Relaxed structures from a DFT study of one Ir atom on free-standing monolayer GaS with one S vacancy in the upper face

They can include metastable forms and reference structures, such as a clean host or a free molecule. Learned potentials proposed many of the starting structures, and made any amorphous part.

A slab (Ga32IrS31, net moment 3 μB), relaxed in r2SCAN+rVV10:
64
Lattice="14.3082 0 0 -7.1541 12.3913 0 0 0 19" pbc="T T F"
S 1.758 3.091 7.171
S 5.335 3.081 7.174
S 8.914 3.081 7.174
S 12.491 3.092 7.169
S -0.03 6.179 7.181
S 3.547 6.179 7.176
S 7.125 6.181 7.175
S 10.702 6.18 7.176
S -1.819 9.278 7.181
S 1.759 9.278 7.181
S 5.327 9.272 7.167
S 8.922 9.272 7.167
S -3.6 12.371 7.171
S -0.03 12.375 7.175
S 3.539 12.371 7.169
S 7.125 12.375 7.192
Ga 1.772 1.025 8.237
Ga 12.476 1.025 8.233
Ga 7.124 4.114 8.247
Ga 7.124 10.292 8.229
Ga 5.338 1.018 8.251
Ga 8.911 1.018 8.251
Ga -0.03 4.115 8.257
Ga 3.55 4.116 8.251
Ga 10.7 4.116 8.251
Ga -1.82 7.212 8.252
Ga 1.76 7.211 8.252
Ga 5.335 7.21 8.251
Ga 8.913 7.21 8.25
Ga -3.607 10.31 8.256
Ga -0.03 10.312 8.252
Ga 3.548 10.31 8.256
Ga 1.766 1.023 10.689
Ga 5.342 1.017 10.689
Ga 8.907 1.016 10.689
Ga 12.478 1.026 10.684
Ga -0.029 4.112 10.697
Ga 3.55 4.12 10.689
Ga 7.124 4.114 10.685
Ga 10.699 4.12 10.689
Ga -1.818 7.213 10.69
Ga 1.759 7.213 10.69
Ga 5.332 7.207 10.689
Ga 8.917 7.207 10.689
Ga -3.611 10.313 10.696
Ga -0.03 10.311 10.69
Ga 3.552 10.312 10.696
Ga 7.124 10.293 10.679
S 1.767 3.099 11.77
S 5.338 3.083 11.76
S 8.911 3.083 11.759
S 12.482 3.099 11.77
S -0.03 6.182 11.762
S 3.548 6.179 11.764
S 7.124 6.178 11.759
S 10.701 6.179 11.763
S -1.818 9.278 11.761
S 1.758 9.278 11.76
S 5.327 9.263 11.77
S 8.922 9.264 11.769
S -3.589 12.375 11.769
S -0.029 12.376 11.764
S 3.53 12.374 11.769
Ir 7.12 12.37 11.833

A slab (Ga32IrS31, net moment 3 μB), relaxed in r2SCAN+rVV10:
64
Lattice="14.3082 0 0 -7.1541 12.3913 0 0 0 19" pbc="T T F"
S 0.127 0.275 6.829
S 5.089 8.986 6.895
S -5.347 9.282 7.084
Ir 6.855 10.422 7.082
S 5.357 3.087 7.347
S 8.924 3.09 7.314
S 12.489 3.14 7.317
S -0.032 6.189 7.289
S -1.82 9.287 7.346
S 1.731 9.269 7.335
S 3.582 12.348 7.29
S -0.006 12.384 7.31
S 1.796 3.12 7.381
S 3.531 6.111 7.403
S 7.135 6.191 7.381
S 10.689 6.205 7.382
S -3.572 12.378 7.373
Ga 12.655 0.953 8.117
Ga 1.718 0.995 8.303
Ga 3.668 10.215 8.265
Ga 5.381 1.026 8.413
Ga 8.95 1.015 8.364
Ga 7.147 4.115 8.418
Ga 10.694 4.126 8.401
Ga -0.019 4.154 8.392
Ga -1.794 7.219 8.399
Ga 1.739 7.201 8.397
Ga 5.318 7.25 8.367
Ga 8.894 7.357 8.358
Ga -3.685 10.269 8.356
Ga -0.028 10.324 8.394
Ga 3.578 4.082 8.471
Ga 7.147 10.309 9.284
Ga 12.545 1.018 10.618
Ga 3.676 10.277 10.749
Ga 1.619 0.865 10.803
Ga 5.367 1.032 10.847
Ga 8.937 1.035 10.803
Ga -0.003 4.126 10.824
Ga 10.699 4.112 10.827
Ga -1.77 7.209 10.834
Ga 1.767 7.205 10.83
Ga 5.396 7.339 10.847
Ga 8.899 7.351 10.846
Ga -3.625 10.271 10.839
Ga 0.008 10.327 10.815
Ga 3.573 4.069 10.89
Ga 7.141 4.122 10.855
Ga 7.268 10.803 11.618
S 12.533 2.996 11.834
S 1.834 9.306 11.836
S -3.639 12.373 11.848
S 3.67 12.383 11.77
S 1.718 2.966 11.878
S 8.937 3.077 11.927
S -0.003 6.167 11.946
S 3.588 6.198 11.876
S 7.147 6.22 11.885
S 10.706 6.199 11.862
S -1.777 9.288 11.884
S 0.017 12.38 11.915
S 5.37 3.075 11.97
S 5.368 9.365 12.081
S -5.286 9.304 12.171

A slab (Ga32IrS31, net moment 3 μB), relaxed in r2SCAN+rVV10:
64
Lattice="14.3082 0 0 -7.1541 12.3913 0 0 0 19" pbc="T T F"
Ir 5.22 11.269 6.447
S 6.997 12.305 7.741
S -1.786 3.107 7.891
S 1.774 3.1 7.875
S 5.366 3.096 7.881
S 8.948 3.115 7.875
S -3.571 6.203 7.926
S 0.01 6.208 7.897
S 3.575 6.2 7.902
S 7.173 6.2 7.875
S -5.36 9.301 7.894
S -1.772 9.289 7.9
S 1.806 9.305 7.911
S 5.361 9.44 7.929
S 3.713 12.31 7.877
S -3.57 12.367 7.865
S -0.004 12.383 7.895
Ga 1.727 0.981 8.841
Ga 8.979 1.025 8.911
Ga 5.384 7.242 8.922
Ga 5.358 1.03 8.957
Ga 12.555 1.06 8.999
Ga -0.003 4.144 8.969
Ga 3.574 4.117 8.955
Ga 7.155 4.129 8.955
Ga 10.732 4.125 8.977
Ga -1.773 7.233 8.986
Ga 1.789 7.24 8.985
Ga 8.941 7.243 8.979
Ga -3.562 10.315 8.972
Ga 0.007 10.325 8.985
Ga 7.208 10.363 9.018
Ga 3.531 10.319 9.087
Ga 1.505 0.839 11.333
Ga 5.318 1.027 11.396
Ga 8.965 1.039 11.38
Ga -0.011 4.125 11.406
Ga 3.549 4.085 11.391
Ga 7.146 4.133 11.396
Ga 10.742 4.104 11.418
Ga -1.776 7.231 11.424
Ga 1.787 7.241 11.427
Ga 5.39 7.282 11.387
Ga 8.926 7.268 11.42
Ga -3.575 10.318 11.413
Ga 0.009 10.322 11.43
Ga 12.725 0.961 11.457
Ga 3.572 10.339 11.513
Ga 7.218 10.595 11.465
S 3.461 0.007 12.416
S 1.732 2.969 12.394
S 3.589 6.189 12.444
S 7.142 0.008 12.466
S 10.81 0.043 12.487
S -1.76 3.063 12.503
S 5.351 3.091 12.469
S 8.937 3.1 12.477
S 0.01 6.184 12.496
S 7.146 6.208 12.471
S 10.727 6.198 12.468
S -5.38 9.35 12.507
S -1.786 9.297 12.498
S 5.446 9.381 12.477
S 1.777 9.286 12.553

A slab (Ga32IrS31, net moment 3 μB), relaxed in r2SCAN+rVV10:
64
Lattice="14.3082 0 0 -7.1541 12.3913 0 0 0 19" pbc="T T F"
S 14.288 0.011 6.607
S 1.788 3.113 7.622
S -5.359 9.285 7.613
S 5.352 9.285 7.621
S -3.569 12.389 7.617
S 7.168 0.008 7.709
S -1.756 3.067 7.739
S 5.374 3.1 7.685
S 8.956 3.09 7.684
S -0.003 6.191 7.7
S 3.583 6.191 7.738
S 7.155 6.186 7.686
S 10.73 6.178 7.71
S -1.798 9.299 7.698
S 1.792 9.298 7.7
S 3.621 12.378 7.743
Ga 1.495 0.865 8.269
Ga 7.154 10.659 8.269
Ga 12.897 0.816 8.356
Ga 5.338 1.032 8.743
Ga 8.928 7.252 8.743
Ga -3.622 10.351 8.721
Ga 8.975 1.038 8.773
Ga 0.037 4.112 8.763
Ga 3.564 4.088 8.754
Ga 7.166 4.123 8.758
Ga 10.743 4.097 8.772
Ga -1.791 7.232 8.76
Ga 1.775 7.236 8.766
Ga 5.394 7.26 8.754
Ga -0.004 10.324 8.761
Ga 3.613 10.303 8.765
Ir -7.012 12.306 10.139
Ga 8.946 1.049 11.204
Ga 5.356 1.051 11.184
Ga 0.018 4.149 11.205
Ga 3.59 4.127 11.194
Ga 7.165 4.124 11.198
Ga 10.718 4.118 11.204
Ga 1.759 7.245 11.2
Ga 5.374 7.217 11.194
Ga 8.921 7.225 11.185
Ga -1.809 7.254 11.194
Ga -0.033 10.33 11.194
Ga 3.573 10.301 11.206
Ga -3.668 10.377 11.16
Ga 12.715 0.924 11.375
Ga 1.67 1.133 11.437
Ga 7.012 10.373 11.44
S 10.765 0.003 12.247
S 3.572 6.198 12.242
S -1.858 9.333 12.245
S 3.552 0.044 12.277
S 7.145 0.011 12.262
S -1.774 3.071 12.251
S 5.374 3.103 12.276
S 8.943 3.097 12.301
S -0.028 6.218 12.283
S 7.152 6.184 12.276
S 10.716 6.197 12.261
S 1.757 9.307 12.283
S 8.894 9.289 12.282
S 1.807 3.198 12.391
S 5.289 9.226 12.393

A slab (Ga32IrS31, net moment 3 μB), relaxed in r2SCAN+rVV10:
64
Lattice="14.3082 0 0 -7.1541 12.3913 0 0 0 19" pbc="T T F"
S 7.068 11.806 6.632
Ir 0.247 1.43 7.354
S 1.708 3.331 7.445
S 10.786 0.03 7.705
S 8.934 3.109 7.749
S -1.839 3.25 7.674
S -3.589 6.229 7.725
S 7.147 6.174 7.713
S -0.027 6.306 7.705
S -5.283 9.243 7.702
S 5.293 9.185 7.701
S -1.759 9.326 7.708
S 1.798 9.318 7.689
S -3.499 12.385 7.701
S 7.202 0.015 7.77
S 5.356 3.071 7.756
S 3.556 6.137 7.752
Ga 7.142 10.395 8.447
Ga 12.604 1.097 8.712
Ga -0.002 4.226 8.736
Ga 5.398 1.012 8.839
Ga 9.007 1.042 8.813
Ga 3.507 4.044 8.787
Ga 7.136 4.131 8.817
Ga 10.686 4.194 8.821
Ga 5.353 7.167 8.804
Ga 8.923 7.22 8.799
Ga -1.806 7.28 8.799
Ga 1.791 7.262 8.779
Ga -3.529 10.332 8.794
Ga 0.03 10.325 8.807
Ga 3.581 10.342 8.76
Ga 1.893 0.887 8.913
Ga 7.203 10.677 10.969
Ga 12.645 0.988 11.165
Ga 0.014 4.124 11.177
Ga 3.522 4.057 11.237
Ga -1.789 7.249 11.235
Ga 1.799 7.249 11.215
Ga 5.4 7.254 11.223
Ga 8.909 7.265 11.227
Ga -3.539 10.348 11.231
Ga 0.031 10.324 11.25
Ga 3.593 10.354 11.19
Ga 1.582 0.822 11.337
Ga 5.336 1.022 11.277
Ga 8.997 1.053 11.251
Ga 7.142 4.149 11.26
Ga 10.724 4.149 11.256
S 5.497 9.441 12.122
S 8.856 9.427 12.145
S 7.187 0.008 12.311
S 10.844 0.016 12.289
S 1.71 2.986 12.286
S -1.752 3.058 12.255
S 5.343 3.099 12.321
S 8.944 3.114 12.334
S -3.588 6.236 12.314
S 0.011 6.186 12.273
S 3.579 6.183 12.263
S 7.153 6.22 12.343
S -1.769 9.302 12.329
S 1.838 9.305 12.315
S -3.621 12.37 12.368

A slab (Ga32IrS31, net moment 3 μB), relaxed in r2SCAN+rVV10:
64
Lattice="14.3082 0 0 -7.1541 12.3913 0 0 0 19" pbc="T T F"
S 0.466 0.365 6.63
S 5.117 9.245 7.433
Ir 6.049 11.448 7.352
S 12.52 3.031 7.701
S 5.38 3.114 7.709
S 8.926 3.1 7.744
S 1.845 3.212 7.695
S -0.017 6.174 7.685
S 3.616 6.242 7.746
S -5.318 9.227 7.7
S -1.802 9.25 7.705
S 1.679 9.262 7.699
S -3.491 12.343 7.698
S -0.038 12.384 7.72
S 3.415 12.362 7.671
S 10.742 6.145 7.766
S 7.172 6.219 7.751
Ga 1.725 1.007 8.448
Ga 12.506 0.919 8.699
Ga 3.491 10.281 8.73
Ga 8.861 1.041 8.817
Ga 5.362 1.053 8.795
Ga -0.012 4.117 8.755
Ga 7.142 4.147 8.812
Ga 10.753 4.067 8.808
Ga 3.621 4.171 8.799
Ga -1.773 7.201 8.803
Ga 1.76 7.21 8.773
Ga 8.977 7.209 8.836
Ga 5.403 7.335 8.777
Ga -3.555 10.281 8.792
Ga -0.053 10.315 8.796
Ga 7.346 10.313 8.921
Ga 1.504 0.805 10.968
Ga 5.315 1.042 11.223
Ga 12.608 0.952 11.154
Ga -0.017 4.1 11.184
Ga 3.569 4.086 11.219
Ga 10.737 4.073 11.246
Ga -1.771 7.201 11.246
Ga 1.775 7.209 11.21
Ga 5.401 7.314 11.228
Ga -3.574 10.28 11.23
Ga -0.017 10.315 11.232
Ga 3.589 10.317 11.171
Ga 8.918 1.03 11.252
Ga 7.129 4.132 11.255
Ga 8.937 7.259 11.274
Ga 7.241 10.615 11.344
S 3.42 0.005 12.143
S 1.724 2.906 12.116
S 3.626 12.38 12.249
S 12.559 2.991 12.283
S 5.342 3.086 12.338
S 8.926 3.09 12.329
S 0.015 6.145 12.31
S 3.589 6.201 12.256
S 7.139 6.215 12.316
S 10.74 6.162 12.306
S -1.784 9.27 12.326
S 1.803 9.288 12.268
S 5.425 9.419 12.279
S -0.042 12.379 12.312
S -5.364 9.338 12.37
